Relaxed structures: Fm-3m CeO2(111) on Fd-3m C(111)

3 cells of CeO2(111) on 7 of C(111), with [1-21] along [2-31]; the film is strained by +0.3% and +0.3% in the plane and −0.1% along its normal. The learned potential PET-MAD placed the film on the substrate, for up to three pairs of terminations. DFT then relaxed up to 6 Å on each side of the interface, with the rest of the substrate held and the rest of the film rigid, and the same atoms of each slab alone.

The strained slab of Fm-3m CeO2(111) alone (18 Ce and 36 O atoms), relaxed in r2SCAN+rVV10:
54
Lattice="-1.2582 6.5379 0 -5.0329 -4.3586 0 0 0 30.24" pbc="T T F"
O -4.197 -1.458 6.578
O -2.939 2.175 6.578
O -1.681 5.807 6.578
Ce -2.52 -0.004 7.334
Ce -5.036 2.902 7.334
Ce -1.262 3.628 7.334
O -4.617 0.722 8.118
O -0.842 1.448 8.118
O -3.358 4.354 8.118
O -2.52 -0.004 9.636
O -5.036 2.901 9.636
O -1.261 3.628 9.636
Ce -4.617 0.722 10.432
Ce -0.842 1.448 10.432
Ce -3.358 4.354 10.432
O -4.197 -1.457 11.212
O -2.939 2.175 11.212
O -1.681 5.807 11.212
O -4.617 0.722 12.774
O -0.842 1.448 12.774
O -3.358 4.354 12.774
Ce -4.197 -1.458 13.556
Ce -2.939 2.175 13.556
Ce -1.681 5.807 13.556
O -2.519 -0.005 14.338
O -5.036 2.901 14.338
O -1.261 3.628 14.338
O -4.197 -1.458 15.902
O -2.939 2.175 15.902
O -1.681 5.807 15.902
Ce -2.519 -0.005 16.684
Ce -5.036 2.901 16.684
Ce -1.261 3.628 16.684
O -4.617 0.722 17.466
O -0.842 1.448 17.466
O -3.358 4.354 17.466
O -2.519 -0.004 19.025
O -5.035 2.901 19.025
O -1.261 3.628 19.025
Ce -4.618 0.726 19.797
Ce -0.844 1.452 19.797
Ce -3.36 4.358 19.797
O -4.198 -1.457 20.589
O -2.94 2.175 20.589
O -1.682 5.807 20.589
O -4.617 0.722 22.105
O -0.843 1.448 22.105
O -3.359 4.354 22.105
Ce -4.197 -1.457 22.902
Ce -2.939 2.175 22.902
Ce -1.681 5.808 22.902
O -2.522 -0.006 23.65
O -5.039 2.9 23.65
O -1.264 3.626 23.65
